Relaxed structures: Pbcn W2C(010) on C2/m MgV2O6(001)

2 cells of W2C(010) on 3 of MgV2O6(001), with [101] along [1-30]; the film is strained by +0.2% and −1.8% in the plane and +0.9% along its normal. The learned potential PET-MAD placed the film on the substrate, for up to three pairs of terminations. DFT then relaxed up to 6 Å on each side of the interface, with the rest of the substrate held and the rest of the film rigid, and the same atoms of each slab alone.

The interface (16 C, 9 Mg, 54 O, 18 V and 32 W atoms), relaxed in r2SCAN+rVV10:
129
Lattice="5.2032 4.6212 0 -5.2032 4.6212 0 0 0 44.8" pbc="T T F"
O -3.468 5.671 7.196
O 0.001 5.671 7.196
O 3.47 5.671 7.196
V 0.003 1.285 7.843
V -1.731 5.907 7.843
V 1.738 5.907 7.843
O 0.004 2.837 8.321
O -1.73 7.458 8.321
O 1.739 7.458 8.321
O 0.003 0.369 9.243
O -1.731 4.99 9.243
O 1.737 4.99 9.243
Mg -3.472 3.938 10.006
Mg -0.003 3.938 10.006
Mg 3.466 3.938 10.006
O -1.733 2.803 10.71
O 1.736 2.803 10.71
O 0.001 7.424 10.71
O -3.467 4.976 11.748
O 0.001 4.976 11.748
O 3.47 4.976 11.748
V -1.733 1.974 12.154
V 1.736 1.974 12.154
V 0.002 6.595 12.154
O 0 2.224 12.699
O -1.734 6.846 12.699
O 1.734 6.846 12.699
O -1.734 3.664 13.448
O 1.734 3.664 13.448
O 0 8.285 13.448
V -3.469 3.927 13.981
V 0 3.927 13.981
V 3.469 3.927 13.981
O -3.469 5.557 14.377
O 0 5.557 14.377
O 3.469 5.557 14.377
O -3.469 3.097 15.439
O 0 3.097 15.439
O 3.469 3.097 15.439
Mg -1.734 1.963 16.112
Mg 1.734 1.963 16.112
Mg 0 6.584 16.112
O 0 0.829 16.786
O -1.734 5.45 16.786
O 1.734 5.45 16.786
O -1.734 2.989 17.847
O 1.734 2.989 17.847
O 0 7.611 17.847
V -1.734 4.62 18.243
V 1.734 4.62 18.243
V 0 9.241 18.243
O -3.469 4.883 18.777
O 0 4.883 18.777
O 3.469 4.883 18.777
O 0 1.701 19.525
O -1.734 6.322 19.525
O 1.734 6.322 19.525
V -1.734 1.941 20.065
V 1.737 1.963 20.07
V -0.001 6.587 20.057
O -1.726 3.572 20.411
O 1.739 3.572 20.534
O -0.012 8.201 20.499
O -3.406 5.739 21.501
O 3.462 5.75 21.523
O -0.048 5.757 21.502
Mg -1.707 4.613 22.099
Mg -0.02 9.202 22.239
Mg 1.69 4.588 22.287
O -3.223 3.556 22.925
O -0.22 3.619 23.022
O 3.494 3.919 23.406
O 0.412 1.05 23.808
O 1.358 5.726 23.865
V -0.016 2.53 24.319
V 1.83 7.221 24.293
O 1.511 3.191 25.023
O -1.711 2.26 25.065
V 3.451 3.484 25.066
O -1.496 6.309 25.085
O 0.348 7.936 25.051
C 2.578 4.714 26.742
C -2.741 4.584 26.81
W -1.089 1.418 26.886
W 0.924 3.41 26.889
W -1.237 5.884 26.891
W 0.802 8.185 26.906
C -0.097 4.673 28.186
W 1.578 5.91 28.227
C -0.129 0.116 28.263
W -1.81 3.484 28.344
W 3.369 3.496 28.314
W -3.6 5.894 28.339
C 2.463 6.98 29.844
W -0.958 1.198 29.874
C 2.501 2.39 29.875
W 0.744 3.59 29.879
W -0.95 5.799 29.859
W 0.713 8.189 29.865
C -0.109 2.389 31.355
W -1.862 3.55 31.385
W 3.362 3.558 31.384
W -3.573 5.831 31.39
W 1.633 5.84 31.389
C -0.112 6.987 31.357
W -0.98 1.261 32.921
W 0.761 3.498 32.919
C -2.711 4.69 32.924
C 2.492 4.689 32.924
W -0.98 5.882 32.921
W 0.761 8.119 32.919
W -1.857 3.497 34.411
W 3.346 3.497 34.411
C -0.109 4.689 34.415
C 5.094 4.689 34.415
W -3.565 5.882 34.411
W 1.639 5.882 34.411
W -1.001 1.138 36.013
C 2.494 2.38 36.01
W 0.782 3.617 36.012
W -1.001 5.759 36.013
C 2.494 7.001 36.01
W 0.782 8.238 36.012
W -1.682 3.608 37.263
W 3.521 3.608 37.263
W -3.733 5.767 37.257
W 1.47 5.767 37.257
C -0.105 2.376 37.611
C -0.105 6.997 37.611

The slab of C2/m MgV2O6(001) alone (9 Mg, 54 O and 18 V atoms), relaxed in r2SCAN+rVV10:
81
Lattice="5.2032 4.6212 0 -5.2032 4.6212 0 0 0 32" pbc="T T F"
O -3.468 5.671 7.084
O 0.001 5.671 7.084
O 3.47 5.671 7.084
V 0.003 1.285 7.731
V -1.731 5.907 7.731
V 1.738 5.907 7.731
O 0.004 2.837 8.209
O -1.73 7.458 8.209
O 1.739 7.458 8.209
O 0.003 0.369 9.131
O -1.731 4.99 9.131
O 1.737 4.99 9.131
Mg -3.472 3.938 9.894
Mg -0.003 3.938 9.894
Mg 3.466 3.938 9.894
O -1.733 2.803 10.598
O 1.736 2.803 10.598
O 0.001 7.424 10.598
O -3.467 4.976 11.636
O 0.001 4.976 11.636
O 3.47 4.976 11.636
V -1.733 1.974 12.042
V 1.736 1.974 12.042
V 0.002 6.595 12.042
O 0 2.224 12.588
O -1.734 6.846 12.588
O 1.734 6.846 12.588
O -1.734 3.664 13.336
O 1.734 3.664 13.336
O 0 8.285 13.336
V -3.469 3.927 13.87
V 0 3.927 13.87
V 3.469 3.927 13.87
O -3.469 5.557 14.266
O 0 5.557 14.266
O 3.469 5.557 14.266
O -3.469 3.097 15.327
O 0 3.097 15.327
O 3.469 3.097 15.327
Mg -1.734 1.963 16.001
Mg 1.734 1.963 16.001
Mg 0 6.584 16.001
O 0 0.829 16.674
O -1.734 5.45 16.674
O 1.734 5.45 16.674
O -1.734 2.989 17.735
O 1.734 2.989 17.735
O 0 7.611 17.735
V -1.734 4.62 18.131
V 1.734 4.62 18.131
V 0 9.241 18.131
O -3.469 4.883 18.665
O 0 4.883 18.665
O 3.469 4.883 18.665
O 0 1.701 19.414
O -1.734 6.322 19.414
O 1.734 6.322 19.414
V -1.734 1.956 19.957
V 1.734 1.956 19.957
V 0 6.577 19.957
O -1.734 3.575 20.366
O 1.734 3.575 20.366
O 0 8.196 20.366
O -3.469 5.742 21.4
O 0 5.742 21.4
O 3.469 5.742 21.4
Mg -1.735 4.607 22.102
Mg 1.734 4.607 22.102
Mg -0.001 9.228 22.102
O -3.469 3.542 22.853
O 0 3.542 22.853
O 3.469 3.542 22.853
O 0 1.084 23.79
O -1.734 5.705 23.79
O 1.734 5.705 23.79
V 0 2.64 24.261
V -1.734 7.261 24.261
V 1.735 7.261 24.261
O -1.735 2.884 24.901
O 1.733 2.884 24.901
O -0.001 7.505 24.901

The strained slab of Pbcn W2C(010) alone (16 C and 32 W atoms), relaxed in r2SCAN+rVV10:
48
Lattice="5.2032 4.6212 0 -5.2032 4.6212 0 0 0 24" pbc="T T F"
C -2.699 4.69 6.553
C 2.504 4.69 6.552
W -1.127 1.309 6.894
W 0.933 3.449 6.894
W -1.127 5.93 6.894
W 0.933 8.07 6.894
W -1.807 3.456 8.125
W 3.396 3.457 8.125
C -0.098 4.689 8.102
C 5.106 4.689 8.102
W -3.591 5.922 8.125
W 1.612 5.922 8.125
W -0.933 1.174 9.729
C 2.504 2.379 9.7
W 0.738 3.583 9.73
W -0.933 5.795 9.729
C 2.504 7 9.7
W 0.738 8.204 9.729
C -0.098 2.378 11.206
W -1.844 3.546 11.243
W 3.359 3.546 11.243
W -3.554 5.833 11.243
W 1.649 5.833 11.243
C -0.098 6.999 11.206
W -0.968 1.261 12.778
W 0.773 3.498 12.776
C -2.699 4.689 12.781
C 2.504 4.689 12.781
W -0.968 5.882 12.778
W 0.773 8.119 12.776
W -1.845 3.496 14.268
W 3.358 3.496 14.268
C -0.097 4.689 14.272
C 5.106 4.689 14.272
W -3.553 5.882 14.268
W 1.65 5.882 14.268
W -0.989 1.138 15.87
C 2.506 2.38 15.867
W 0.794 3.617 15.869
W -0.989 5.759 15.87
C 2.506 7.001 15.867
W 0.794 8.238 15.869
W -1.67 3.608 17.12
W 3.533 3.608 17.12
W -3.721 5.767 17.114
W 1.482 5.767 17.114
C -0.094 2.376 17.468
C -0.094 6.997 17.468

The interface (16 C, 9 Mg, 54 O, 18 V and 32 W atoms), relaxed in r2SCAN+rVV10:
129
Lattice="5.2032 4.6212 0 -5.2032 4.6212 0 0 0 44.8" pbc="T T F"
O -3.468 5.671 7.185
O 0.001 5.671 7.185
O 3.47 5.671 7.185
V 0.003 1.285 7.832
V -1.731 5.907 7.832
V 1.738 5.907 7.832
O 0.004 2.837 8.31
O -1.73 7.458 8.31
O 1.739 7.458 8.31
O 0.003 0.369 9.232
O -1.731 4.99 9.232
O 1.737 4.99 9.232
Mg -3.472 3.938 9.995
Mg -0.003 3.938 9.995
Mg 3.466 3.938 9.995
O -1.733 2.803 10.699
O 1.736 2.803 10.699
O 0.001 7.424 10.699
O -3.467 4.976 11.736
O 0.001 4.976 11.736
O 3.47 4.976 11.736
V -1.733 1.974 12.143
V 1.736 1.974 12.143
V 0.002 6.595 12.143
O 0 2.224 12.688
O -1.734 6.846 12.688
O 1.734 6.846 12.688
O -1.734 3.664 13.436
O 1.734 3.664 13.436
O 0 8.285 13.436
V -3.469 3.927 13.97
V 0 3.927 13.97
V 3.469 3.927 13.97
O -3.469 5.557 14.366
O 0 5.557 14.366
O 3.469 5.557 14.366
O -3.469 3.097 15.427
O 0 3.097 15.427
O 3.469 3.097 15.427
Mg -1.734 1.963 16.101
Mg 1.734 1.963 16.101
Mg 0 6.584 16.101
O 0 0.829 16.775
O -1.734 5.45 16.775
O 1.734 5.45 16.775
O -1.734 2.989 17.836
O 1.734 2.989 17.836
O 0 7.611 17.836
V -1.734 4.62 18.232
V 1.734 4.62 18.232
V 0 9.241 18.232
O -3.469 4.883 18.766
O 0 4.883 18.766
O 3.469 4.883 18.766
O 0 1.701 19.514
O -1.734 6.322 19.514
O 1.734 6.322 19.514
V 0 6.586 20.047
V 1.733 1.937 20.057
V -1.737 1.956 20.058
O 1.727 3.568 20.405
O -1.74 3.567 20.514
O 0.009 8.199 20.495
O -3.467 5.744 21.514
O 3.407 5.733 21.494
O 0.049 5.753 21.491
Mg 1.705 4.607 22.092
Mg -0.011 9.198 22.24
Mg -1.689 4.582 22.251
O 3.215 3.551 22.937
O 0.209 3.623 23.012
O -3.506 3.915 23.394
O -0.41 1.041 23.828
O -1.389 5.713 23.829
V 0.028 2.533 24.31
V -1.858 7.196 24.294
O -1.505 3.174 25.042
V -3.417 3.49 25.042
O 1.711 2.236 25.092
O 1.524 6.3 25.082
O -0.374 7.853 25.066
C -2.542 4.749 26.661
W 1.03 1.255 26.848
W -0.834 3.622 26.829
C 2.773 4.639 26.786
W 1.133 5.743 26.812
W -0.652 8.426 26.877
C 0.111 6.997 28.216
C 0.124 2.479 28.289
W -3.364 3.58 28.319
W -1.608 5.845 28.264
W 3.599 5.921 28.329
W 1.854 3.601 28.394
W 0.991 1.25 29.821
C -2.487 2.437 29.844
W 0.985 5.879 29.848
C -2.462 7.012 29.815
W -0.73 8.187 29.839
W -0.743 3.593 29.864
W -3.36 3.573 31.348
W 1.869 3.566 31.344
W 3.611 5.902 31.348
C 0.125 0.116 31.388
C 0.131 4.732 31.405
W -1.597 5.902 31.357
W 1.004 1.304 32.886
W -0.75 3.546 32.889
C -2.476 4.734 32.859
C 2.727 4.734 32.859
W 1.003 5.925 32.886
W -0.75 8.167 32.889
C 0.127 2.423 34.425
W -3.349 3.608 34.413
W 1.854 3.608 34.413
W -1.603 5.863 34.413
W 3.6 5.863 34.413
C 0.127 7.044 34.425
W 1.01 1.248 35.944
W -0.756 3.6 35.942
W 1.01 5.869 35.944
W -0.756 8.221 35.942
C -2.475 2.424 35.95
C 2.728 2.424 35.95
W -3.37 3.754 37.317
W 1.833 3.754 37.317
W -1.581 5.712 37.32
W 3.623 5.712 37.32
C 0.126 0.113 37.6
C 0.126 4.734 37.6

The strained slab of Pbcn W2C(010) alone (16 C and 32 W atoms), relaxed in r2SCAN+rVV10:
48
Lattice="5.2032 4.6212 0 -5.2032 4.6212 0 0 0 24" pbc="T T F"
C -2.518 4.694 6.531
C 2.686 4.694 6.531
W 0.961 1.031 6.802
W -0.793 3.735 6.802
W 0.961 5.652 6.803
W -0.793 8.357 6.802
C 0.084 2.383 8.148
C 0.084 7.005 8.148
W -3.4 3.562 8.21
W 1.803 3.562 8.21
W -1.635 5.826 8.21
W 3.569 5.826 8.21
W 0.946 1.218 9.711
C -2.517 2.384 9.698
W -0.778 3.55 9.711
W 0.946 5.839 9.711
C -2.517 7.005 9.698
W -0.778 8.171 9.711
W -3.398 3.519 11.235
W 1.805 3.519 11.235
W -1.637 5.869 11.236
W 3.566 5.869 11.236
C -5.119 4.694 11.264
C 0.084 4.694 11.264
C -2.518 4.694 12.736
C 2.685 4.694 12.736
W 0.961 1.263 12.763
W -0.792 3.505 12.765
W 0.961 5.884 12.763
W -0.792 8.126 12.765
C 0.085 2.382 14.302
W -3.391 3.568 14.29
W 1.812 3.568 14.29
W -1.645 5.823 14.29
W 3.558 5.823 14.29
C 0.085 7.004 14.302
W 0.968 1.207 15.821
C -2.517 2.383 15.827
W -0.798 3.559 15.819
W 0.968 5.828 15.821
C -2.517 7.004 15.827
W -0.798 8.181 15.819
W -3.412 3.713 17.194
W 1.791 3.713 17.194
W -1.623 5.671 17.197
W 3.581 5.671 17.197
C -5.12 4.694 17.476
C 0.084 4.694 17.476
